Relaxed structures from a DFT study of interstitial O at the asymmetric 64° grain boundary (8 -9 1 12)/(3 2 -5 -18) in hcp Ru

They can include metastable forms and reference structures, such as a clean host or a free molecule. Learned potentials proposed many of the starting structures, and made any amorphous part.

The boundary with its guest (O2Ru286), relaxed in r2SCAN:
288
Lattice="10.6408 0 0.0041 1.3638 11.6981 -0.0075 0.1272 -5.3245 31.6965" pbc="T T T"
Ru 10.723 4.678 0.037
Ru 3.688 5.817 0.184
Ru 2.482 3.448 0.252
Ru 6.09 4.59 0.4
Ru 4.885 2.239 0.474
Ru 8.499 3.368 0.629
Ru 7.3 1.011 0.693
Ru 10.886 2.152 0.84
Ru 11.063 11.504 0.904
Ru 2.659 0.941 1.059
Ru 2.827 10.287 1.13
Ru 5.231 9.073 1.323
Ru 6.419 11.42 1.275
Ru 7.64 7.851 1.547
Ru 8.846 10.204 1.474
Ru 11.233 9.002 1.698
Ru 10.036 6.633 1.77
Ru 3.006 7.771 1.888
Ru 1.802 5.416 1.983
Ru 5.409 6.558 2.124
Ru 4.201 4.184 2.201
Ru 7.805 5.32 2.33
Ru 6.602 2.946 2.418
Ru 10.22 4.114 2.582
Ru 9.014 1.756 2.684
Ru 1.957 2.898 2.769
Ru 0.756 0.52 2.863
Ru 4.384 1.667 3.015
Ru 4.54 11.032 3.089
Ru 6.788 0.447 3.232
Ru 6.955 9.791 3.26
Ru 9.363 8.598 3.512
Ru 10.535 10.924 3.459
Ru 1.128 7.378 3.646
Ru 2.325 9.73 3.69
Ru 3.511 6.188 3.936
Ru 4.709 8.516 3.851
Ru 5.941 4.921 4.121
Ru 7.145 7.277 4.08
Ru 9.502 6.104 4.311
Ru 8.326 3.716 4.369
Ru 10.75 2.511 4.63
Ru 1.314 4.854 4.553
Ru 3.655 3.723 4.7
Ru 2.475 1.291 4.792
Ru 6.143 2.373 4.935
Ru 4.916 0.052 5.084
Ru 8.518 1.187 5.301
Ru 8.67 10.552 5.302
Ru 0.252 0.001 5.394
Ru 11.069 9.367 5.531
Ru 2.877 8.101 5.718
Ru 6.405 9.226 5.674
Ru 4.054 10.436 5.66
Ru 5.235 6.869 5.816
Ru 11.222 6.9 6.048
Ru 8.923 8.018 6.095
Ru 10.017 4.399 6.219
Ru 7.65 5.708 6.22
Ru 4.199 2.099 6.531
Ru 5.418 4.318 6.549
Ru 3.061 5.594 6.554
Ru 1.796 3.323 6.72
Ru 7.809 3.185 6.867
Ru 6.622 0.641 7.021
Ru 1.946 0.714 7.214
Ru 10.276 1.828 7.254
Ru 8.97 -0.473 7.405
Ru 2.19 10.098 7.408
Ru 6.963 7.797 7.657
Ru 4.32 8.508 7.834
Ru 5.032 -1.306 7.877
Ru 0.89 5.772 8.046
Ru 10.753 8.61 8.114
Ru 5.343 6.029 8.273
Ru 4.418 1.054 8.556
Ru 9.753 3.977 8.64
Ru 9.053 6.556 8.601
O 6.887 2.979 8.67
Ru 3.683 3.775 8.663
Ru 2.751 -0.877 9.026
Ru 8.364 1.668 8.986
Ru 3.078 6.392 9.171
Ru 8.455 9.198 9.22
Ru 2.023 1.844 9.439
Ru 7.417 4.687 9.51
Ru 10.689 -0.091 9.557
Ru 2.377 8.902 9.638
Ru 6.433 -0.001 9.659
Ru 1.415 4.266 9.933
Ru 6.74 7.192 10.081
Ru 5.62 2.611 10.199
Ru 11.26 6.979 10.246
Ru 6.002 9.703 10.388
Ru 10.321 2.323 10.529
Ru 4.923 5.191 10.642
Ru 10.67 9.547 10.627
Ru 3.915 0.606 10.932
Ru 9.572 5.008 10.923
Ru 4.313 7.774 11.018
Ru 8.611 0.355 11.154
Ru 3.3 3.196 11.262
Ru 8.957 7.553 11.307
Ru 2.222 -1.379 11.504
Ru 7.9 2.955 11.528
Ru 6.855 -1.591 11.723
Ru 2.544 5.791 11.697
Ru 1.541 1.188 11.923
Ru 7.193 5.527 11.985
Ru 1.854 8.358 12.13
Ru 6.183 0.977 12.165
Ru 0.826 3.8 12.377
Ru 6.495 8.135 12.428
Ru 10.489 -0.761 12.505
Ru 5.486 3.557 12.642
Ru 4.46 -1.023 12.848
Ru 10.786 6.377 12.768
Ru 9.764 1.798 13.001
Ru 4.776 6.148 13.072
Ru 10.105 8.963 13.17
Ru 3.761 1.583 13.322
Ru 9.077 4.383 13.425
Ru 4.093 8.706 13.5
Ru 8.046 -0.187 13.651
Ru 3.074 4.156 13.72
Ru 2.044 -0.408 13.93
Ru 8.394 6.969 13.856
Ru 7.364 2.398 14.062
Ru 2.372 6.736 14.147
Ru 6.343 -2.162 14.284
Ru 1.358 2.165 14.359
Ru 6.669 4.983 14.515
Ru 0.322 -2.383 14.573
Ru 5.653 0.415 14.713
Ru 11.306 4.757 14.818
Ru 5.981 7.554 14.948
Ru 10.283 0.174 15.005
Ru 4.96 2.998 15.169
Ru 10.619 7.334 15.241
Ru 3.934 -1.57 15.385
Ru 9.59 2.769 15.452
Ru 4.266 5.571 15.604
Ru 8.568 -1.802 15.665
Ru 3.241 1.002 15.823
Ru 8.903 5.35 15.87
Ru 3.576 8.154 16.028
Ru 7.878 0.781 16.089
Ru 2.554 3.583 16.24
Ru 8.21 7.922 16.308
Ru 1.525 -0.982 16.452
Ru 7.184 3.354 16.524
Ru 6.163 -1.202 16.745
Ru 1.861 6.178 16.688
Ru 0.838 1.595 16.875
Ru 6.491 5.937 16.98
Ru 11.822 8.735 17.12
Ru 5.475 1.369 17.178
Ru 10.786 4.186 17.334
Ru 5.801 8.514 17.409
Ru 9.772 -0.384 17.545
Ru 4.781 3.954 17.63
Ru 3.75 -0.617 17.837
Ru 10.1 6.76 17.763
Ru 9.07 2.196 17.973
Ru 4.098 6.539 18.042
Ru 8.051 -2.354 18.193
Ru 3.067 1.969 18.268
Ru 8.384 4.769 18.371
Ru 2.039 -2.611 18.522
Ru 7.368 0.204 18.621
Ru 2.38 4.554 18.692
Ru 7.684 7.375 18.844
Ru 1.358 -0.025 18.925
Ru 6.658 2.795 19.051
Ru 1.655 7.113 19.188
Ru 5.649 -1.783 19.265
Ru 11.318 2.552 19.315
Ru 5.961 5.375 19.528
Ru 10.29 -2.006 19.563
Ru 4.951 0.825 19.708
Ru 10.603 5.163 19.769
Ru 9.6 0.561 19.996
Ru 5.289 7.943 19.969
Ru 4.244 3.397 20.165
Ru 9.922 7.731 20.188
Ru 3.188 -1.201 20.386
Ru 8.844 3.156 20.431
Ru 3.533 5.997 20.539
Ru 7.831 -1.422 20.675
Ru 2.572 1.343 20.77
Ru 8.229 5.746 20.761
Ru 1.474 -3.195 21.066
Ru 7.221 1.161 21.051
Ru 1.823 4.029 21.164
Ru 6.142 -3.351 21.305
Ru 0.884 -0.627 21.446
Ru 6.524 3.741 21.494
Ru 5.404 -0.84 21.612
Ru 10.729 2.086 21.76
Ru 5.711 6.353 22.034
Ru 9.767 -2.55 22.055
Ru 1.455 6.443 22.136
Ru 4.728 1.665 22.183
Ru 10.121 4.508 22.254
Ru 3.689 -2.846 22.473
Ru 9.067 -0.04 22.522
Ru 3.78 4.684 22.706
Ru 9.393 7.229 22.667
Ru 8.461 2.577 23.03
O 5.245 3.394 23.023
Ru 3.091 -0.204 23.092
Ru 2.391 2.375 23.053
Ru 7.726 5.298 23.137
Ru 6.801 0.322 23.42
Ru 1.391 -2.258 23.579
Ru 11.254 0.58 23.646
Ru 7.112 7.658 23.816
Ru 7.824 -2.156 23.859
Ru 5.181 -1.445 24.036
Ru 9.954 -3.746 24.285
Ru 3.174 6.825 24.288
Ru 1.868 4.524 24.439
Ru 10.198 5.638 24.479
Ru 5.522 5.711 24.671
Ru 4.335 3.167 24.826
Ru 10.348 3.029 24.973
Ru 9.083 0.758 25.139
Ru 6.726 2.034 25.144
Ru 7.945 4.253 25.162
Ru 4.494 0.644 25.473
Ru 2.127 1.953 25.474
Ru 3.221 -1.666 25.598
Ru 0.922 -0.548 25.644
Ru 6.909 -0.517 25.877
Ru 8.09 -4.084 26.033
Ru 5.739 -2.874 26.018
Ru 9.267 -1.749 25.975
Ru 1.075 -3.015 26.162
Ru 11.893 6.351 26.299
Ru 3.474 -4.2 26.391
Ru 3.626 5.165 26.391
Ru 7.228 6.3 26.609
Ru 6.001 3.979 26.758
Ru 9.669 5.061 26.901
Ru 8.489 2.629 26.993
Ru 10.83 1.498 27.14
Ru 1.394 3.841 27.063
Ru 3.818 2.636 27.324
Ru 2.643 0.248 27.381
Ru 4.999 -0.925 27.613
Ru 6.203 1.431 27.572
Ru 7.435 -2.164 27.842
Ru 8.633 0.164 27.757
Ru 9.819 -3.378 28.003
Ru 11.016 -1.026 28.047
Ru 1.609 -4.572 28.234
Ru 2.781 -2.246 28.181
Ru 5.189 -3.439 28.433
Ru 5.356 5.905 28.461
Ru 7.604 -4.68 28.604
Ru 7.76 4.685 28.678
Ru 11.388 5.832 28.829
Ru 10.187 3.454 28.924
Ru 3.13 4.596 29.009
Ru 1.924 2.238 29.111
Ru 5.542 3.406 29.275
Ru 4.339 1.032 29.363
Ru 7.943 2.168 29.492
Ru 6.735 -0.206 29.569
Ru 10.342 0.936 29.71
Ru 9.138 -1.419 29.805
Ru 2.108 -0.281 29.923
Ru 0.911 -2.65 29.995
Ru 4.504 -1.499 30.146
Ru 3.298 -3.852 30.219
Ru 5.725 -5.068 30.417
Ru 6.913 -2.721 30.37
Ru 9.318 -3.935 30.563
Ru 9.485 5.411 30.634
Ru 1.081 -5.152 30.789
Ru 1.258 4.2 30.853
Ru 4.844 5.341 30.999
Ru 3.645 2.983 31.064
Ru 7.259 4.113 31.219
Ru 6.054 1.762 31.293
Ru 9.662 2.904 31.44
Ru 8.456 0.535 31.509
Ru 1.421 1.674 31.655
